Relaxed structures from a DFT study of gaseous InMe(NEtMe); name: (ethylmethylamido)(methyl)indium

They can include metastable forms and fragments. An ion may have rearranged or come apart. Learned potentials proposed many of the starting structures.

The neutral form of InMe(NEtMe) (4 C, 11 H, 1 In and 1 N atoms, doublet), relaxed in ωB97X-D3(BJ):
17
pbc="F F F"
In 0.729 1.27 -0.804
C 2.749 1.601 -0.028
H 3.331 0.674 -0.154
H 3.25 2.422 -0.558
H 2.684 1.842 1.045
C -2.267 -0.047 -1.232
C -1.551 -0.783 -0.109
N -0.222 -0.271 0.153
C 0.441 -0.986 1.225
H -1.704 -0.123 -2.178
H -3.27 -0.469 -1.402
H -2.386 1.023 -0.993
H -2.17 -0.725 0.812
H -1.497 -1.863 -0.363
H 1.448 -0.579 1.409
H -0.122 -0.919 2.18
H 0.557 -2.065 0.995

The cation of InMe(NEtMe) (4 C, 11 H, 1 In and 1 N atoms, charge +1, singlet), relaxed in ωB97X-D3(BJ):
17
pbc="F F F"
In 1.065 0.6 0.005
C 2.455 2.008 -0.607
H 3.319 1.496 -1.053
H 1.98 2.66 -1.354
H 2.773 2.604 0.26
C -1.52 0.309 -1.155
C -1.482 -0.764 -0.077
N -0.196 -0.733 0.613
C 0.001 -1.705 1.682
H -0.736 0.138 -1.923
H -2.473 0.321 -1.702
H -1.411 1.324 -0.72
H -2.299 -0.6 0.648
H -1.64 -1.759 -0.529
H 0.999 -1.597 2.134
H -0.748 -1.567 2.48
H -0.086 -2.735 1.296

The anion of InMe(NEtMe) (4 C, 11 H, 1 In and 1 N atoms, charge -1, singlet), relaxed in ωB97X-D3(BJ):
17
pbc="F F F"
In -1.959 1.384 0.199
C -0.458 2.558 -1.068
H -0.778 3.612 -1.166
H 0.556 2.548 -0.623
H -0.377 2.135 -2.089
C 1.682 -0.582 0.5
C 0.464 -0.643 -0.44
N -0.808 -0.446 0.202
C -1.243 -1.595 0.948
H 1.617 -1.343 1.296
H 1.729 0.408 0.984
H 2.629 -0.747 -0.048
H 0.599 0.13 -1.216
H 0.494 -1.625 -0.975
H -1.313 -2.517 0.318
H -2.248 -1.41 1.369
H -0.586 -1.867 1.809
